Relaxed point defects in Ba3Ge2Se7 (P21/c)

Each is one defect in a periodic cell, named by the atoms that it adds and removes. Nearby atoms may have rearranged, and its site needn't be the most stable one. Unless it was free, the lattice is the bulk crystal's, which may come from another functional.

K in place of one Ba atom (Ba23Ge16KSe56, charge -1), relaxed in r2SCAN+rVV10:
96
Lattice="11.3618 -6.7731 -0.0815 11.3618 6.7731 -0.0815 -4.0956 0 18.9044" pbc="T T T"
Ge 3.297 -1.374 0.029
Ge 14.63 -1.401 -0.011
Se 20.484 -0.737 -0.042
Se 9.164 -0.702 0.102
Se 13.006 -2.748 1.135
Se 5.325 -1.543 1.12
Se 16.669 -1.528 1.061
Se 13.044 4.033 1.132
K 11.091 -5.37 1.913
Ba 11.102 1.427 1.932
Ba 15.963 1.859 1.862
Ba 4.566 1.863 1.966
Se 7.915 -4.643 2.088
Se 7.91 2.191 2.077
Ba 19.412 -1.291 2.966
Ba 7.975 -1.402 3.061
Ge 13.105 -1.989 3.481
Ge 13.159 4.807 3.477
Se 13.546 0.294 3.639
Se 2.177 0.297 3.713
Se 10.984 -2.796 4.108
Se 11.028 3.958 4.102
Se 14.895 -3.108 4.467
Se 14.917 3.633 4.464
Se 5.786 0.266 4.817
Se 17.144 0.252 4.754
Se 9.679 0.575 5.189
Se 9.669 -6.191 5.271
Se 7.147 3.698 5.603
Se 7.136 -3.1 5.657
Ge 7.552 1.416 5.787
Ge 18.9 1.391 5.758
Ba 12.691 -4.76 6.161
Ba 12.72 2.024 6.208
Se 12.773 -1.215 7.214
Ba 9.59 -1.978 7.333
Ba 16.083 -1.543 7.31
Se 1.401 -1.232 7.285
Ba 4.716 -1.535 7.378
Ba 9.571 4.787 7.357
Se 19.012 0.663 8.117
Se 7.691 0.686 8.151
Se 4.007 1.838 8.226
Se 15.365 1.841 8.162
Se 11.527 -4.101 9.183
Se 11.517 2.674 9.197
Ge 6.026 1.986 9.327
Ge 6.016 -4.771 9.354
Ge 12.6 -2.001 9.402
Ge 12.599 4.773 9.4
Se 7.103 -2.671 9.541
Se 7.1 4.089 9.54
Se 14.612 -1.848 10.516
Se 3.256 -1.842 10.583
Se 10.943 -0.685 10.579
Se -0.413 -0.675 10.659
Ba 13.897 1.537 11.333
Ba 9.045 -4.799 11.369
Ba 2.539 1.532 11.411
Ba 9.045 1.965 11.376
Se 5.857 1.221 11.531
Se 17.209 1.24 11.475
Ba 5.91 -2.023 12.519
Ba 5.913 4.752 12.52
Ge 11.078 -1.401 12.937
Ge -0.277 -1.399 13.015
Se 11.478 -3.684 13.103
Se 11.472 3.09 13.1
Se 8.958 6.213 13.545
Se 8.951 -0.568 13.553
Se 12.854 -0.264 13.907
Se 1.498 -0.265 13.994
Se 3.704 -3.647 14.25
Se 3.728 3.109 14.276
Se 7.61 -3.956 14.634
Se 7.633 2.837 14.641
Se 16.461 -0.29 14.993
Se 5.122 -0.299 15.1
Ge 5.471 -4.777 15.258
Ge 5.511 1.986 15.258
Ba 10.672 1.36 15.696
Ba -0.693 1.363 15.778
Se 10.719 -2.163 16.678
Se 10.724 4.608 16.653
Ba 14.03 -1.846 16.777
Ba 2.69 -1.874 16.869
Ba 7.537 -1.455 16.858
Ba 7.525 5.388 16.859
Se 5.61 -4.061 17.594
Se 13.336 1.544 17.587
Se 5.647 2.707 17.607
Se 1.982 1.54 17.678
Se -1.882 0.704 18.746
Se 9.458 0.703 18.651
Ge 15.354 1.37 18.721
Ge 3.991 1.397 18.795

K in place of one Ba atom (Ba23Ge16KSe56, charge +1), relaxed in r2SCAN+rVV10:
96
Lattice="11.3618 -6.7731 -0.0815 11.3618 6.7731 -0.0815 -4.0956 0 18.9044" pbc="T T T"
Ge 14.646 -1.453 -0.002
Se 20.456 -0.704 -0.047
Ge 3.458 -1.615 0.116
Se 9.104 -0.751 0.093
Se 2.283 0.464 0.565
Se 16.715 -1.506 1.038
Se 13.112 3.747 0.983
Se 5.49 -1.828 1.065
Se 13.078 -2.824 1.193
K 10.857 -5.123 1.93
Ba 15.963 1.737 1.883
Ba 11.115 1.209 1.969
Se 7.824 -4.645 2.084
Ba 4.863 2.093 2.115
Se 8.056 2.224 2.078
Se 2.211 0.228 2.937
Ba 19.439 -1.244 2.964
Ba 8.004 -1.418 3.122
Ge 13.144 4.574 3.243
Ge 13.155 -2.017 3.53
Se 13.599 0.262 3.701
Se 11.043 3.946 4.001
Se 11.011 -2.763 4.154
Se 14.961 3.791 4.407
Se 14.885 -3.164 4.573
Se 5.766 0.239 4.813
Se 17.162 0.256 4.771
Se 9.665 0.629 5.207
Se 9.695 -6.195 5.271
Se 7.115 3.716 5.562
Se 7.125 -3.097 5.69
Ge 7.517 1.44 5.788
Ge 18.916 1.398 5.776
Ba 12.665 -4.782 6.208
Ba 12.77 2.062 6.226
Se 1.412 -1.258 7.229
Se 12.771 -1.182 7.228
Ba 9.584 -1.921 7.374
Ba 16.083 -1.5 7.363
Ba 9.549 4.765 7.375
Ba 4.755 -1.489 7.49
Se 7.663 0.712 8.14
Se 19.019 0.664 8.118
Se 3.997 1.866 8.22
Se 15.381 1.903 8.156
Se 11.52 -4.075 9.172
Se 11.528 2.683 9.184
Ge 6.013 2.014 9.333
Ge 6.032 -4.75 9.353
Ge 12.588 -1.97 9.415
Ge 12.593 4.789 9.377
Se 7.096 4.107 9.542
Se 7.137 -2.663 9.559
Se 14.595 -1.825 10.535
Se 3.225 -1.801 10.594
Se -0.441 -0.683 10.629
Se 10.92 -0.655 10.577
Ba 13.893 1.54 11.33
Ba 9.051 -4.809 11.364
Ba 2.543 1.56 11.396
Ba 9.052 1.999 11.383
Se 5.86 1.228 11.524
Se 17.211 1.252 11.466
Ba 5.92 -2.029 12.506
Ba 5.9 4.764 12.504
Ge 11.051 -1.373 12.934
Ge -0.286 -1.377 12.997
Se 11.476 -3.657 13.084
Se 11.491 3.122 13.117
Se 8.928 -0.549 13.566
Se 8.954 6.218 13.559
Se 12.802 -0.222 13.925
Se 1.471 -0.209 13.975
Se 3.701 -3.645 14.219
Se 3.706 3.115 14.275
Se 7.61 -3.977 14.661
Se 7.609 2.857 14.65
Se 16.417 -0.284 14.968
Se 5.098 -0.298 15.059
Ge 5.452 -4.777 15.241
Ge 5.484 1.98 15.243
Ba -0.693 1.436 15.736
Ba 10.62 1.421 15.688
Se 10.646 4.909 16.644
Se 10.698 -2.201 16.692
Ba 14.009 -1.832 16.744
Ba 2.684 -1.855 16.766
Ba 7.501 -1.44 16.824
Ba 7.42 5.36 16.845
Se 13.287 1.535 17.546
Se 5.571 -4.056 17.584
Se 5.647 2.651 17.602
Se 1.914 1.52 17.785
Se 9.441 0.619 18.659
Ge 15.293 1.393 18.698
Ge 3.988 1.375 18.803

K in place of one Ba atom (Ba23Ge16KSe56, charge +3), relaxed in r2SCAN+rVV10:
96
Lattice="11.3618 -6.7731 -0.0815 11.3618 6.7731 -0.0815 -4.0956 0 18.9044" pbc="T T T"
Ge 19.417 1.32 -0.13
Ge 3.254 -1.415 0.047
Se 20.436 -0.809 0.043
Se 9.04 -0.676 0.022
Se 16.048 -2.017 0.408
Se 5.296 -1.605 1.122
Se 13.031 3.951 1.151
Se 12.215 -2.453 1.302
Ba 15.845 1.811 1.808
Ba 4.559 1.65 1.897
Ba 11.052 -5.502 2.045
Ba 11 1.372 1.959
Se 7.802 2.232 1.967
Se 7.803 -4.743 2.161
Ba 19.146 -1.376 2.987
Ba 7.958 -1.473 3.069
Ge 13.182 4.708 3.497
Ge 13.011 -2.012 3.574
Se 13.493 0.262 3.668
Se 2.215 0.214 3.755
Se 11.046 3.921 4.124
Se 14.916 -3.135 4.282
Se 10.959 -2.941 4.33
Se 15.029 3.649 4.442
Se 5.793 0.252 4.811
Se 17.018 0.335 4.793
Se 9.713 0.568 5.108
Se 9.618 -6.307 5.199
Se 7.17 3.662 5.645
Se 7.199 -3.11 5.704
Ge 7.592 1.383 5.755
Ge 18.889 1.373 5.759
Ba 12.849 -4.823 6.245
Ba 12.871 2.027 6.233
Se 12.896 -1.201 7.205
Ba 9.714 -1.942 7.343
Se 1.565 -1.289 7.328
Ba 9.696 4.719 7.309
Ba 16.172 -1.538 7.354
Ba 4.866 -1.483 7.462
Se 19.021 0.62 8.097
Se 7.768 0.688 8.11
Se 4.114 1.881 8.241
Se 15.454 2.023 8.315
Se 11.716 -4.093 9.2
Se 11.712 2.576 9.222
Ge 6.157 2.04 9.297
Ge 6.169 -4.692 9.4
Ge 12.739 -1.96 9.405
Ge 12.7 4.703 9.434
Se 7.316 -2.635 9.531
Se 7.25 4.121 9.483
Se 14.75 -1.782 10.528
Se -0.424 -0.822 10.59
Se 11.058 -0.722 10.614
Se 3.225 -1.83 10.85
Ba 9.276 -4.845 11.264
Ba 9.194 2.012 11.301
Se 5.986 1.307 11.504
Ba 14.055 1.518 11.461
Ba 2.677 1.641 11.456
Se 17.408 1.421 11.575
Ba 6.146 -1.873 12.421
Ba 6.117 4.891 12.434
Ge 11.167 -1.482 12.952
Ge -0.256 -1.442 12.953
Se 11.604 3.078 13.12
Se 11.474 -3.751 13.265
Se 9.068 -0.479 13.489
Se 9.007 6.176 13.516
Se 1.542 -0.289 13.908
Se 12.894 -0.313 14.004
Se 3.737 3.514 14.093
Se 4.067 -3.505 14.37
Se 7.592 2.72 14.642
Se 4.655 -0.062 14.712
Se 16.681 -0.125 15.033
Se 7.781 -3.454 15.094
Ge 5.317 2.161 15.064
Ge 5.632 -4.667 15.631
Ba 10.744 1.415 15.656
K -0.714 1.077 15.787
Ba 7.16 -0.498 16.511
Se 9.649 -2.806 16.601
Ba 14.065 -1.87 16.721
Se 10.698 4.537 16.68
Ba 2.601 -1.888 16.875
Ba 7.549 5.254 16.899
Se 1.921 1.491 17.461
Se 5.55 2.651 17.478
Se 13.335 1.447 17.607
Se 5.614 -3.978 17.916
Se 9.324 0.729 18.548
Ge 3.856 1.4 18.693
Ge 9.767 -1.564 18.79
Se -1.953 0.654 18.753

K in place of one Ba atom (Ba23Ge16KSe56, atomic moments summing to 0.6 μB), relaxed in r2SCAN+rVV10:
96
Lattice="11.3618 -6.7731 -0.0815 11.3618 6.7731 -0.0815 -4.0956 0 18.9044" pbc="T T T"
Ge 14.662 -1.395 -0.054
Se 20.538 -0.673 -0.03
Se 9.228 -0.754 0.119
Se 16.695 -1.55 1.047
Se 5.412 -1.171 0.963
Se 13.035 -2.734 1.16
Se 13.242 4.008 1.172
Ba 11.1 -5.348 1.925
Ba 11.104 1.466 1.903
Ba 15.965 1.751 1.932
Se 7.907 -4.589 2.064
Ba 4.537 1.965 2.059
Se 7.883 2.113 2.112
Ba 19.369 -1.386 2.965
Ba 8.013 -1.367 3.117
Ge 13.122 -1.98 3.508
Ge 13.228 4.8 3.497
Se 2.181 0.317 3.744
Se 13.494 0.307 3.655
Se 11.006 -2.833 4.121
Se 11.083 3.963 4.063
Se 14.893 -3.075 4.536
Se 15.026 3.692 4.469
Se 17.173 0.216 4.749
Se 5.786 0.245 4.844
Se 9.7 -6.23 5.172
Se 9.697 0.602 5.215
Se 7.129 3.677 5.622
Se 7.16 -3.118 5.653
Ge 18.938 1.375 5.724
Ge 7.55 1.4 5.82
Ba 12.773 2.051 6.233
Ba 12.712 -4.759 6.266
Se 12.765 -1.218 7.219
Se 1.42 -1.239 7.273
Ba 9.576 -1.952 7.394
Ba 16.088 -1.524 7.367
Ba 9.582 4.775 7.356
Ba 4.749 -1.527 7.451
Se 19.082 0.668 8.074
Se 15.418 1.845 8.122
Se 7.687 0.691 8.181
Se 4.019 1.845 8.23
Se 11.48 -4.09 9.215
Se 11.514 2.665 9.18
Ge 6.063 -4.793 9.335
Ge 6.028 2.013 9.345
Ge 12.566 -1.994 9.416
Ge 12.585 4.772 9.395
Se 7.106 4.109 9.547
Se 7.135 -2.697 9.567
Se 14.585 -1.857 10.518
Se 3.242 -1.855 10.576
Se -0.441 -0.711 10.647
Se 10.925 -0.653 10.574
Ba 13.891 1.509 11.279
Se 17.214 1.179 11.429
Ba 2.493 1.518 11.412
Ba 9.059 2.036 11.412
Ba 9.054 -4.829 11.47
Se 5.847 1.253 11.547
Ba 5.887 -1.996 12.501
Ba 5.86 4.695 12.517
Ge 11.065 -1.409 12.927
Ge -0.29 -1.404 13.036
Se 11.483 -3.665 13.149
Se 11.517 3.088 13.125
Se 8.929 -0.56 13.535
Se 8.894 6.098 13.495
Se 12.825 -0.222 13.887
Se 1.442 -0.217 13.995
Se 3.682 -3.694 14.166
Se 3.617 3.058 14.314
Se 7.585 -3.953 14.594
Se 7.553 2.813 14.715
Se 16.434 -0.296 14.961
Se 5.112 -0.319 15.136
Ge 5.465 -4.783 15.173
Ge 5.425 1.973 15.288
Ba 10.618 1.341 15.666
K -0.788 1.401 15.727
Se 10.747 -2.187 16.676
Ba 2.676 -1.956 16.694
Ba 14.017 -1.756 16.714
Se 10.72 4.559 16.659
Ba 7.586 5.479 16.704
Ba 7.573 -1.475 16.791
Se 5.573 -4.035 17.532
Se 13.286 1.555 17.632
Se 5.427 2.781 17.62
Se 1.896 1.175 17.802
Se 9.472 0.695 18.673
Se -1.897 0.754 18.702
Ge 15.337 1.414 18.685
Ge 3.991 1.295 18.84
Ge -0.811 -1.305 18.866

K in place of one Ba atom (Ba23Ge16KSe56, charge +2, atomic moments summing to 0.6 μB), relaxed in r2SCAN+rVV10:
96
Lattice="11.3618 -6.7731 -0.0815 11.3618 6.7731 -0.0815 -4.0956 0 18.9044" pbc="T T T"
Ge 14.652 -1.424 -0.04
Se 20.528 -0.656 -0.048
Ge 8.145 1.204 0.014
Se 9.279 -0.82 0.145
Se 5.458 -0.866 0.775
Se 16.71 -1.585 1.03
Se 13.027 -2.733 1.201
Se 13.432 3.982 1.178
Ba 11.136 1.478 1.924
Ba 11.075 -5.35 1.971
Se 7.892 -4.549 2.045
Ba 15.979 1.636 2.006
Se 7.88 2.061 2.146
Ba 4.514 2.068 2.201
Ba 19.397 -1.4 2.965
Ba 8.08 -1.37 3.163
Ge 13.29 4.814 3.506
Ge 13.097 -1.969 3.551
Se 2.194 0.332 3.746
Se 13.479 0.314 3.694
Se 11.134 3.983 4.01
Se 10.993 -2.842 4.155
Se 15.082 3.704 4.475
Se 14.869 -3.024 4.614
Se 5.801 0.21 4.842
Se 17.204 0.175 4.778
Se 9.716 -6.244 5.155
Se 9.717 0.636 5.231
Se 7.154 -3.139 5.646
Se 7.087 3.665 5.593
Ge 18.964 1.364 5.735
Ge 7.55 1.398 5.822
Ba 12.788 2.077 6.25
Ba 12.704 -4.769 6.289
Se 12.758 -1.196 7.244
Se 1.415 -1.25 7.273
Ba 9.563 4.736 7.319
Ba 9.573 -1.954 7.381
Ba 16.089 -1.51 7.408
Ba 4.766 -1.523 7.465
Se 19.136 0.67 8.082
Se 15.46 1.859 8.096
Se 7.702 0.694 8.181
Se 4.04 1.854 8.219
Se 11.467 -4.086 9.228
Se 11.505 2.661 9.188
Ge 6.103 -4.797 9.32
Ge 6.048 2.012 9.34
Ge 12.551 -1.992 9.421
Ge 12.58 4.761 9.39
Se 7.124 4.11 9.542
Se 7.159 -2.696 9.569
Se 14.561 -1.859 10.541
Se 3.23 -1.863 10.587
Se -0.442 -0.703 10.638
Se 10.892 -0.643 10.565
Ba 13.926 1.493 11.179
Ba 2.523 1.526 11.323
Se 17.241 1.155 11.407
Ba 9.072 2.072 11.42
Ba 9.064 -4.807 11.475
Se 5.862 1.258 11.548
Ba 5.885 -1.99 12.464
Ba 5.84 4.666 12.472
Ge 11.02 -1.378 12.894
Ge -0.301 -1.403 12.994
Se 11.56 -3.614 13.165
Se 11.593 3.106 13.16
Se 8.897 6.088 13.491
Se 8.907 -0.542 13.557
Se 12.808 -0.197 13.845
Se 1.485 -0.239 13.947
Se 3.672 -3.751 14.098
Se 3.525 3.047 14.312
Se 7.593 -3.963 14.57
Se 7.48 2.81 14.775
Se 16.384 -0.302 14.893
Ge 5.474 -4.798 15.133
Se 5.054 -0.329 15.126
Ge 5.344 1.965 15.29
K -0.783 1.408 15.716
Ba 10.584 1.355 15.705
Ba 2.707 -2.095 16.638
Se 10.719 4.625 16.613
Se 10.749 -2.206 16.683
Ba 13.991 -1.657 16.722
Ba 7.539 5.539 16.659
Ba 7.577 -1.475 16.771
Se 5.571 -4.047 17.484
Se 5.223 2.794 17.621
Se 13.253 1.567 17.664
Se 1.804 0.841 18.042
Se 9.476 0.674 18.697
Se -1.959 0.82 18.684
Ge 15.336 1.434 18.679
Ge -0.903 -1.23 18.792
